Relaxed structures from a DFT study of interstitial H near the interface of amorphous HfO2 on amorphous InGa3Zn2O8

They can include metastable forms and reference structures, such as a clean host or a free molecule. Learned potentials proposed many of the starting structures, and made any amorphous part.

A periodic cell (Ga30HHf40In10O160Zn20, charge +1), relaxed in HSE06:
261
Lattice="11 0 0 0 11 0 0 0 25.96" pbc="T T T"
O 6.332 8.359 0.002
Ga 0.867 4.822 0.216
O 0.996 1.242 0.264
O 4.529 5.746 0.743
Ga 1.847 9.217 0.651
O 4.349 10.987 0.665
O 0.592 7.916 0.765
O 10.264 5.773 0.946
O 3.515 8.428 0.937
Zn 4.769 1.897 1.006
In 9.521 2.576 1.055
O 7.688 9.931 1.351
Zn 7.265 0.819 1.731
O 1.84 5.462 1.703
O 7.191 5.867 1.724
Zn 7.088 7.949 1.801
In 9.751 9.837 1.849
O 0.971 10.343 1.914
O 6.247 2.615 2.134
Zn 5.723 4.583 2.117
Ga 4.521 9.778 2.106
Ga 1.405 1.294 2.186
O 3.158 2.027 2.205
O 0.511 2.961 2.304
Ga 0.507 6.729 2.273
O 9.351 0.912 2.419
O 9.081 7.772 2.351
In 3.482 6.757 2.481
O 8.86 3.752 2.625
Ga 8.889 5.634 2.579
Zn 2.668 3.842 2.694
O 5.229 8.087 2.892
O 5.761 0.055 3.013
O 1.707 7.877 3.084
O 4.245 4.912 3.388
O 3.297 10.188 3.418
O 10.602 5.753 3.557
Zn 4.035 1.001 3.735
Zn 7.524 2.836 3.678
Ga 1.479 9.662 3.729
Ga 0.157 4.013 3.834
O 10.263 9.68 3.977
O 1.163 0.748 4.068
O 8.178 6.092 4.32
In 10.072 0.815 4.493
O 1.892 4.209 4.519
In 9.059 7.983 4.513
Ga 6.745 10.661 4.49
Ga 5.472 7.9 4.73
O 7.114 8.903 4.692
O 8.008 1.002 4.924
O 3.405 6.874 4.873
O 10.259 2.946 5.028
O 6.565 3.601 5.102
Ga 3.423 5.041 5.166
O 3.672 1.941 5.308
Ga 7.203 5.215 5.566
O 1.594 9.293 5.567
O 5.869 6.447 5.724
O 5.87 0.247 5.984
In 1.884 1.247 6.04
Ga 2.746 8.023 6.121
Zn 5.043 2.917 6.195
O 4.559 8.704 6.305
O 10.804 0.336 6.546
O 9.743 7.912 6.456
Zn 0.023 9.33 6.711
Ga 7.447 1.123 6.775
Ga 10.441 3.413 6.797
O 4.033 4.534 6.838
Ga 4.73 10.383 7.109
O 1.034 2.643 7.327
O 7.944 5.2 7.273
O 10.538 5.157 7.279
Zn 5.649 7.244 7.426
O 3.012 10.991 7.384
O 6.314 2.337 7.576
O 9.078 2.337 7.56
Ga 9.119 6.627 7.619
O 2.035 7.452 7.71
O 8.31 10.774 7.772
Ga 9.915 0.66 8.194
O 7.404 7.665 8.209
Zn 0.916 5.913 8.277
O 5.779 10.403 8.594
In 7.681 3.625 8.685
O 0.404 9.833 8.666
Ga 4.193 4.683 8.778
Ga 7.444 9.427 8.842
O 4.535 6.674 8.89
Ga 2.201 10.352 8.916
Zn 1.772 2.673 9.031
Zn 5.476 1.545 9.184
O 3.766 2.886 9.151
O 10.196 6.91 9.206
Ga 2.844 7.407 9.446
O 6.001 4.656 9.55
O 2.366 5.478 9.59
O 3.457 9.19 9.587
O 1.955 0.795 9.98
O 9.907 1.012 10.025
Ga 10.717 8.71 10.013
O 7.177 2.074 10.095
O 8.941 9.341 10.114
In 6.316 6.652 10.194
O 8.859 4.176 10.442
O 6.42 8.841 10.469
O 1.334 7.849 10.594
Ga 9.552 5.881 10.675
Ga 4.864 9.892 10.682
O 4.83 0.71 10.766
O 1.116 3.167 10.766
Ga 8.31 0.952 11.005
Zn 0.482 0.471 11.14
In 3.328 2.012 11.201
O 8.144 6.875 11.158
Ga 1.841 4.829 11.399
Zn 7.261 3.489 11.582
O 3.53 4.036 11.684
O 10.974 5.345 11.686
Ga 7.946 8.826 11.664
O 0.089 9.62 11.838
O 5.096 6.681 11.875
In 10.297 3.154 12.035
O 7.689 10.705 12.197
O 4.526 9.385 12.394
O 8.39 2.108 12.496
Ga 4.729 5.064 12.523
Ga 1.141 8.058 12.485
O 0.027 1.308 12.842
O 2.105 6.343 12.809
O 2.856 0.987 12.938
O 6.21 4.101 12.984
Zn 5.699 8.069 13.192
O 1.286 3.753 13.346
O 10.598 7.437 13.404
O 7.602 8.266 13.352
Zn 10.394 10.422 13.463
Zn 3.459 10.241 13.632
O 9.709 4.218 13.794
Hf 0.248 5.548 13.859
O 2.119 8.633 14.049
Hf 7.43 0.806 14.083
Hf 1.61 1.987 14.102
O 4.284 5.252 14.362
Zn 8.928 7.507 14.515
O 5.756 2.021 14.722
Hf 3.182 6.94 14.697
O 8.924 10.681 14.725
Hf 5.695 4.009 15.05
O 4.926 7.946 14.97
O 0.498 10.729 15.072
O 8.514 2.136 15.324
O 6.13 10.617 15.283
O 1.656 5.705 15.351
O 3.086 2.492 15.505
O 3.29 10.608 15.533
O 7.288 5.055 15.588
O 10.068 5.958 15.605
O 0.49 2.115 15.791
Hf 9.102 4.113 15.773
Hf 9.958 0.834 16.102
Hf 4.619 0.985 16.116
O 7.959 7.905 16.145
Hf 1.581 9.448 16.155
Hf 6.168 8.854 16.428
O 2.72 7.68 16.596
O 0.001 8.101 16.721
O 5.41 3.93 17.046
O 10.948 4.093 17.018
Hf 0.669 6.188 17.06
Hf 1.845 2.974 17.163
O 10.083 10.373 17.511
O 5.948 1.185 17.634
O 5.482 7.171 17.551
O 8.433 4.26 17.695
Hf 9.133 8.479 17.738
Hf 6.835 5.604 17.804
O 9.53 1.813 17.887
O 3.495 1.851 17.895
O 4.94 9.69 17.941
O 7.478 9.668 17.922
O 2.144 10.085 17.907
O 2.166 4.823 18.002
Hf 3.687 8.063 18.431
O 1.05 1.787 18.603
O 8.241 6.826 18.669
Hf 5.282 2.821 18.808
Hf 10.042 3.632 18.863
O 10.754 5.744 18.894
O 1.662 7.499 18.987
Hf 6.392 10.904 19.221
Hf 10.05 0.399 19.256
Hf 2.659 0.486 19.319
O 6.068 4.751 19.428
O 10.138 8.417 19.545
O 3.834 6.439 19.68
O 6.905 2.08 19.821
Hf 1.776 5.613 19.908
O 4.618 0.911 20.003
O 3.249 9.392 20.103
O 8.345 10.782 20.127
O 8.842 4.503 20.233
O 0.761 10.779 20.184
O 0.715 3.891 20.303
O 4.184 3.424 20.43
Hf 9.466 6.475 20.418
O 9.824 2.069 20.469
Hf 0.968 8.753 20.499
O 6.136 9.721 20.961
O 2.36 1.593 21.146
Hf 4.736 5.303 21.169
Hf 7.624 3.247 21.284
O 0.415 6.782 21.26
O 8.06 7.659 21.311
Hf 0.548 2.285 21.469
O 2.65 5.571 21.742
Hf 8.093 9.597 21.804
Hf 4.356 9.02 21.868
O 10.254 9.471 21.916
Hf 4.228 1.974 21.971
O 6.63 4.878 21.983
O 5.301 7.157 22.037
O 2.273 8.425 22.165
O 9.14 5.659 22.437
O 6.231 2.118 22.515
O 4.212 10.932 22.526
O 4.238 3.947 22.892
Hf 7.254 6.64 22.921
O 8.645 2.856 23.006
O 0.44 3.502 23.065
Hf 1.636 6.743 23.067
O 0.456 0.925 23.254
O 7.28 8.649 23.526
O 8.674 10.738 23.495
Hf 10.638 10.137 23.707
Hf 9.636 4.407 23.921
O 0.283 8.173 23.943
O 3.196 1.695 24.009
O 4.292 8.918 24.036
Hf 7.096 2.169 24.41
O 3.146 6.367 24.381
Hf 1.335 2.322 24.515
O 0.324 5.753 24.528
O 5.838 5.923 24.487
Hf 3.972 10.845 24.564
O 6.081 0.28 24.653
O 8.539 6.388 24.698
Hf 4.184 4.493 24.758
O 1.947 10.237 25.094
Hf 7.516 9.94 25.165
O 8.14 3.799 25.274
O 5.439 2.995 25.396
O 2.359 3.876 25.438
Hf 10.19 7.332 25.392
Hf 4.671 7.433 25.363
O 10.745 3.384 25.542
O 9.612 9.382 25.532
Zn 7.23 5.415 25.834
H 1.362 0.362 25.87
O 8.184 1.191 25.881

A periodic cell (Ga30HHf40In10O160Zn20, charge +1), relaxed in HSE06:
261
Lattice="11 0 0 0 11 0 0 0 25.96" pbc="T T T"
O 6.352 8.368 0.034
O 1.021 1.213 0.224
O 4.588 0.012 0.691
Ga 0.827 4.45 0.691
O 4.533 5.732 0.746
O 0.64 7.857 0.743
Ga 1.873 9.173 0.663
Zn 4.532 2.027 0.965
In 9.269 2.555 0.956
O 10.331 5.685 0.97
O 3.559 8.425 0.959
O 7.719 9.996 1.414
Zn 6.746 0.729 1.494
O 7.216 5.865 1.713
Zn 7.139 7.955 1.813
In 9.791 9.87 1.825
O 1.907 5.489 1.855
O 1.011 10.272 1.91
O 6.118 2.624 2.105
Zn 5.712 4.615 2.085
Ga 4.529 9.748 2.126
Ga 1.098 1.309 2.152
O 3.028 1.973 2.202
O 10.029 1.011 2.267
O 0.645 3.228 2.253
Ga 0.525 6.748 2.285
O 9.128 7.767 2.32
In 3.493 6.759 2.519
O 8.787 3.693 2.601
Ga 8.893 5.584 2.584
Zn 2.769 3.77 2.862
O 5.265 8.067 2.897
O 5.716 0.039 3.072
O 1.701 7.888 3.121
O 4.302 4.918 3.447
O 3.321 10.126 3.452
Zn 7.4 2.809 3.626
O 10.589 5.788 3.579
Zn 3.934 0.973 3.703
Ga 1.499 9.676 3.719
Ga 0.26 4.114 3.908
O 10.213 9.722 3.973
O 1.193 0.776 4.065
O 8.164 6.087 4.301
In 10.111 0.839 4.492
In 9.079 7.975 4.482
Ga 6.783 10.653 4.477
O 1.956 4.254 4.64
Ga 5.49 7.903 4.737
O 7.136 8.895 4.696
O 8.039 1.026 4.827
O 3.442 6.926 4.88
O 10.337 2.976 5.006
O 6.581 3.581 5.126
Ga 3.509 5.108 5.224
O 3.685 1.925 5.3
Ga 7.209 5.207 5.562
O 1.595 9.334 5.569
O 5.868 6.437 5.732
O 5.937 0.262 5.982
In 1.898 1.246 6.051
Ga 2.766 8.08 6.122
Zn 5.045 2.9 6.2
O 4.59 8.728 6.314
O 9.764 7.908 6.43
O 10.819 0.353 6.54
Ga 7.491 1.164 6.739
Zn 0.016 9.344 6.701
Ga 10.468 3.423 6.789
O 4.085 4.537 6.874
Ga 4.773 10.413 7.099
O 1.039 2.632 7.347
O 7.958 5.21 7.268
O 10.559 5.166 7.268
O 3.047 0.001 7.387
Zn 5.668 7.254 7.432
O 9.085 2.347 7.519
O 6.334 2.343 7.574
Ga 9.129 6.643 7.607
O 2.066 7.466 7.701
O 8.334 10.792 7.742
Ga 9.933 0.673 8.188
O 7.426 7.685 8.19
Zn 0.935 5.932 8.263
O 5.803 10.422 8.595
In 7.691 3.637 8.678
O 0.424 9.846 8.656
Ga 4.216 4.688 8.803
Ga 7.464 9.447 8.824
O 4.557 6.684 8.899
Ga 2.225 10.361 8.916
Zn 1.79 2.683 9.042
Zn 5.506 1.538 9.181
O 3.785 2.888 9.161
O 10.211 6.924 9.191
Ga 2.861 7.417 9.445
O 6.021 4.662 9.575
O 2.38 5.488 9.587
O 3.475 9.199 9.595
O 1.977 0.801 9.985
O 9.923 1.03 10.015
Ga 10.731 8.726 10.003
O 7.199 2.084 10.085
O 8.953 9.362 10.097
In 6.328 6.664 10.204
O 8.87 4.187 10.432
O 6.434 8.847 10.459
O 1.345 7.86 10.586
Ga 9.567 5.891 10.659
Ga 4.882 9.899 10.689
O 4.86 0.717 10.773
O 1.118 3.179 10.766
Ga 8.327 0.961 10.998
Zn 0.498 0.485 11.139
O 8.164 6.891 11.144
In 3.357 2.017 11.202
Ga 1.846 4.839 11.399
Zn 7.264 3.499 11.577
O 3.536 4.046 11.679
O 10.979 5.361 11.681
Ga 7.958 8.837 11.652
O 0.092 9.63 11.827
O 5.106 6.689 11.883
In 10.301 3.162 12.029
O 7.701 10.712 12.185
O 4.545 9.4 12.402
O 8.397 2.116 12.489
Ga 4.737 5.07 12.522
Ga 1.145 8.066 12.479
O 0.037 1.315 12.842
O 2.106 6.351 12.805
O 2.867 0.998 12.936
O 6.206 4.093 12.986
Zn 5.71 8.078 13.2
O 1.288 3.769 13.343
O 7.611 8.274 13.338
O 10.602 7.452 13.403
Zn 10.388 10.428 13.452
Zn 3.46 10.245 13.633
O 9.705 4.226 13.782
Hf 0.241 5.56 13.853
O 2.124 8.64 14.04
Hf 7.425 0.81 14.076
Hf 1.623 2.006 14.095
O 4.273 5.255 14.356
Zn 8.931 7.526 14.512
O 5.752 2.016 14.72
Hf 3.177 6.943 14.693
O 8.913 10.683 14.716
O 4.921 7.947 14.97
Hf 5.669 4.001 15.053
O 0.472 10.703 15.071
O 8.515 2.139 15.312
O 1.645 5.714 15.347
O 6.124 10.616 15.285
O 3.097 2.513 15.5
O 3.274 10.618 15.532
O 7.261 5.052 15.586
O 10.051 5.964 15.596
O 0.508 2.09 15.787
Hf 9.08 4.122 15.758
Hf 9.952 0.829 16.093
Hf 4.613 0.983 16.115
O 7.947 7.917 16.134
Hf 1.569 9.443 16.151
Hf 6.153 8.853 16.434
O 2.715 7.681 16.594
O 10.99 8.096 16.722
O 10.93 4.083 16.998
O 5.393 3.918 17.051
Hf 0.651 6.182 17.056
Hf 1.836 2.969 17.162
O 10.053 10.367 17.503
O 5.931 1.176 17.641
O 5.468 7.16 17.552
O 8.417 4.25 17.681
Hf 9.115 8.473 17.735
Hf 6.811 5.586 17.809
O 3.476 1.84 17.891
O 9.514 1.804 17.878
O 4.919 9.682 17.943
O 7.456 9.655 17.936
O 2.111 10.09 17.902
O 2.143 4.817 18.002
Hf 3.671 8.051 18.432
O 1.03 1.792 18.605
O 8.222 6.814 18.659
Hf 5.258 2.81 18.818
Hf 10.026 3.62 18.848
O 10.733 5.733 18.887
O 1.642 7.49 18.984
Hf 6.367 10.896 19.23
Hf 10.018 0.387 19.25
Hf 2.634 0.479 19.316
O 6.052 4.732 19.436
O 10.113 8.409 19.542
O 3.812 6.427 19.679
O 6.883 2.07 19.825
Hf 1.746 5.604 19.911
O 4.59 0.908 20.004
O 3.226 9.392 20.091
O 8.322 10.77 20.136
O 8.817 4.493 20.209
O 0.726 10.774 20.187
O 0.686 3.881 20.307
O 4.149 3.421 20.435
Hf 9.438 6.465 20.41
O 9.791 2.059 20.459
Hf 0.948 8.743 20.497
O 6.109 9.717 20.973
O 2.328 1.582 21.142
Hf 4.695 5.299 21.181
Hf 7.599 3.26 21.274
O 0.383 6.777 21.259
O 8.027 7.646 21.302
Hf 0.513 2.262 21.458
O 2.619 5.565 21.742
Hf 8.067 9.579 21.806
Hf 4.321 9.009 21.868
O 10.226 9.432 21.926
Hf 4.176 1.979 21.976
O 6.577 4.862 21.993
O 5.276 7.152 22.035
O 2.256 8.415 22.146
O 9.066 5.62 22.412
O 6.173 2.125 22.493
O 4.163 10.926 22.527
O 4.169 3.95 22.916
Hf 7.235 6.617 22.917
O 8.584 2.85 23.01
O 0.391 3.465 23.056
Hf 1.602 6.729 23.079
O 0.456 0.892 23.259
O 7.289 8.621 23.538
O 8.663 10.729 23.499
Hf 10.615 10.121 23.704
Hf 9.635 4.414 23.925
O 3.181 1.694 24.029
O 0.357 8.22 23.994
O 4.321 8.91 24.037
Hf 7.018 2.165 24.362
O 0.218 5.758 24.355
O 3.135 6.378 24.396
Hf 1.308 2.324 24.51
O 5.825 5.917 24.49
O 6.107 0.248 24.56
Hf 4.016 10.846 24.559
O 8.546 6.354 24.709
Hf 4.097 4.511 24.782
Hf 7.541 9.91 25.162
O 2.084 10.243 25.168
O 8.108 3.757 25.302
O 5.372 2.987 25.372
Hf 10.255 7.246 25.376
Hf 4.69 7.433 25.366
O 2.303 3.852 25.543
O 9.604 9.348 25.53
O 10.691 3.318 25.564
Zn 7.216 5.409 25.824
H 1.479 0.352 25.871
O 8.026 1.155 25.916

A periodic cell (Ga30HHf40In10O160Zn20, net moment 1 μB), relaxed in HSE06:
261
Lattice="11 0 0 0 11 0 0 0 25.96" pbc="T T T"
O 6.219 8.433 0.037
Ga 0.873 4.852 0.153
O 0.634 1.344 0.375
Ga 1.778 9.381 0.545
O 4.287 0.013 0.641
O 4.446 5.898 0.825
O 10.28 5.846 0.905
O 0.409 8.147 0.856
O 3.406 8.476 0.883
Zn 4.827 1.917 1.016
In 9.756 2.425 1.074
H 5.355 5.812 1.176
O 7.751 9.961 1.29
O 1.829 5.525 1.645
Zn 7.331 0.829 1.723
O 6.996 5.703 1.765
Zn 7.03 8.01 1.792
In 9.806 9.785 1.794
O 1.043 10.392 1.939
Ga 1.416 1.294 2.128
Ga 4.466 9.763 2.057
O 3.166 2.029 2.168
O 6.315 2.444 2.223
Ga 0.493 6.763 2.228
O 8.918 7.7 2.307
O 0.587 3.023 2.37
O 9.36 0.87 2.495
O 8.943 3.759 2.519
Ga 8.834 5.648 2.513
In 3.423 6.775 2.599
Zn 2.587 3.829 2.695
Zn 5.959 4.249 2.855
O 5.192 8.055 2.883
O 5.753 10.952 2.969
O 1.683 7.859 3.114
O 4.181 4.852 3.421
O 3.322 10.153 3.449
O 10.567 5.818 3.526
Zn 4.069 0.983 3.673
Ga 1.508 9.653 3.723
Zn 7.963 2.704 3.813
Ga 0.08 4.061 3.844
O 10.304 9.583 3.91
O 1.184 0.753 4.079
O 8.165 6.05 4.286
Ga 6.75 10.642 4.445
In 10.125 0.693 4.53
In 9.088 7.916 4.482
O 1.807 4.199 4.567
Ga 5.517 7.915 4.718
O 7.149 8.885 4.667
O 6.561 3.666 4.816
O 3.345 6.806 4.902
O 8.04 0.954 4.95
O 10.098 2.973 4.99
O 3.724 1.965 5.234
Ga 3.354 4.979 5.199
Ga 7.203 5.21 5.55
O 1.594 9.277 5.574
O 5.863 6.434 5.697
O 5.885 0.196 5.966
In 1.947 1.259 6.007
Zn 5.111 2.91 6.107
Ga 2.731 7.992 6.123
O 4.557 8.664 6.293
O 9.732 7.875 6.449
O 10.813 0.297 6.56
Zn 0.026 9.282 6.722
Ga 7.446 1.029 6.798
Ga 10.425 3.378 6.773
O 4.084 4.487 6.831
Ga 4.736 10.342 7.093
O 7.923 5.149 7.245
O 1.052 2.654 7.269
O 10.514 5.124 7.279
Zn 5.63 7.201 7.415
O 3.032 10.989 7.374
O 6.341 2.331 7.503
O 9.098 2.292 7.58
Ga 9.113 6.586 7.612
O 2.023 7.42 7.72
O 8.325 10.711 7.793
Ga 9.926 0.613 8.213
O 7.389 7.609 8.22
Zn 0.905 5.872 8.273
O 5.788 10.386 8.58
In 7.699 3.582 8.674
O 0.398 9.799 8.676
Ga 4.201 4.635 8.771
O 4.531 6.624 8.89
Ga 7.442 9.376 8.854
Ga 2.201 10.325 8.891
Zn 1.746 2.637 9.002
Zn 5.449 1.527 9.144
O 3.758 2.842 9.142
O 10.189 6.872 9.211
Ga 2.837 7.368 9.451
O 6.01 4.601 9.571
O 2.354 5.44 9.593
O 3.455 9.158 9.573
O 1.939 0.765 9.961
O 9.886 0.974 10.047
Ga 10.717 8.668 10.02
O 7.157 2.025 10.06
O 8.939 9.29 10.134
In 6.31 6.612 10.194
O 8.855 4.138 10.453
O 6.412 8.809 10.474
O 1.333 7.814 10.61
O 1.095 3.128 10.745
Ga 9.543 5.851 10.677
Ga 4.856 9.867 10.674
O 4.825 0.686 10.754
Ga 8.279 0.914 11.005
Zn 0.473 0.437 11.134
In 3.308 1.973 11.188
O 8.13 6.833 11.178
Ga 1.822 4.778 11.39
Zn 7.202 3.458 11.535
O 3.517 3.998 11.684
O 10.965 5.314 11.693
Ga 7.938 8.784 11.68
O 5.076 6.652 11.873
O 0.092 9.591 11.861
In 10.253 3.13 12.017
O 7.678 10.665 12.208
O 4.513 9.36 12.388
O 8.325 2.087 12.491
Ga 4.703 5.037 12.527
Ga 1.128 8.024 12.497
O 10.975 1.289 12.822
O 2.103 6.314 12.832
O 2.805 0.942 12.917
O 6.207 4.097 12.972
Zn 5.681 8.039 13.185
O 1.283 3.716 13.325
O 10.588 7.393 13.416
O 7.586 8.228 13.371
Zn 10.377 10.409 13.462
Zn 3.439 10.215 13.617
O 9.711 4.177 13.815
Hf 0.25 5.506 13.865
Hf 7.41 0.791 14.078
Hf 1.555 1.94 14.088
O 2.098 8.607 14.067
O 4.294 5.224 14.378
Zn 8.912 7.444 14.524
O 5.725 2.012 14.717
Hf 3.171 6.906 14.705
O 8.919 10.674 14.724
Hf 5.742 4.005 15.036
O 4.912 7.921 14.97
O 0.524 10.785 15.062
O 8.467 2.122 15.331
O 6.117 10.603 15.266
O 1.657 5.658 15.368
O 3.021 2.421 15.497
O 3.293 10.566 15.521
O 7.333 5.039 15.592
O 10.078 5.929 15.617
O 0.392 2.196 15.747
Hf 9.14 4.069 15.808
Hf 9.939 0.84 16.096
Hf 4.597 0.965 16.106
Hf 1.568 9.443 16.137
O 7.951 7.867 16.161
Hf 6.162 8.844 16.414
O 2.693 7.657 16.598
O 10.989 8.097 16.712
O 5.417 3.956 17.034
Hf 1.823 2.978 17.141
O 10.956 4.105 17.068
Hf 0.674 6.19 17.074
O 10.094 10.373 17.493
O 5.945 1.199 17.606
O 5.48 7.179 17.552
O 8.443 4.273 17.726
Hf 9.128 8.481 17.74
Hf 6.848 5.614 17.797
O 9.525 1.831 17.873
O 3.498 1.868 17.88
O 4.936 9.706 17.906
O 7.48 9.68 17.893
O 2.161 10.061 17.886
O 2.174 4.819 18.011
Hf 3.675 8.081 18.419
O 1.054 1.746 18.535
O 8.233 6.837 18.692
Hf 5.276 2.832 18.785
Hf 10.05 3.645 18.905
O 10.752 5.757 18.918
O 1.655 7.504 18.995
Hf 10.066 0.412 19.237
Hf 6.402 10.925 19.195
Hf 2.667 0.483 19.293
O 6.1 4.75 19.435
O 10.123 8.42 19.55
O 3.841 6.456 19.663
O 6.907 2.09 19.79
Hf 1.773 5.611 19.912
O 4.624 0.928 19.975
O 3.261 9.416 20.081
O 8.354 10.793 20.104
O 0.769 10.772 20.163
O 0.736 3.882 20.311
O 8.871 4.523 20.299
O 9.88 2.067 20.436
O 4.191 3.446 20.414
Hf 9.448 6.505 20.451
Hf 0.955 8.76 20.504
O 6.131 9.737 20.912
O 2.364 1.586 21.106
Hf 4.736 5.337 21.155
Hf 7.561 3.284 21.266
O 0.4 6.781 21.276
O 8.036 7.675 21.343
Hf 0.565 2.267 21.509
O 2.658 5.597 21.737
Hf 4.363 9.06 21.843
Hf 8.086 9.626 21.794
O 10.255 9.457 21.925
Hf 4.211 1.99 21.954
O 6.615 4.928 22.003
O 5.261 7.181 22.054
O 2.274 8.436 22.13
O 6.213 2.158 22.497
O 9.116 5.748 22.529
O 4.233 10.972 22.508
O 8.686 2.807 22.885
O 4.225 3.962 22.865
Hf 7.218 6.687 22.983
O 0.485 3.456 23.103
Hf 1.625 6.768 23.061
O 0.42 0.934 23.223
O 7.145 8.726 23.48
O 8.651 10.755 23.461
Hf 10.652 10.147 23.722
Hf 9.685 4.33 23.816
O 3.17 1.734 23.993
O 0.349 8.211 23.974
O 4.231 8.966 23.987
Hf 7.109 2.202 24.389
O 3.091 6.349 24.425
O 0.294 5.79 24.478
O 5.75 5.954 24.555
Hf 3.919 10.905 24.556
O 6.077 0.329 24.677
Hf 1.272 2.173 24.658
Hf 4.147 4.465 24.709
O 8.388 6.672 24.805
O 8.056 3.935 25.001
O 1.918 10.329 24.952
Hf 7.495 9.96 25.128
Hf 4.579 7.536 25.302
O 5.438 3.034 25.396
O 2.336 3.832 25.442
Hf 10.167 7.35 25.368
O 9.584 9.415 25.446
O 10.682 3.494 25.503
O 8.238 1.297 25.854
Zn 7.237 5.414 25.852
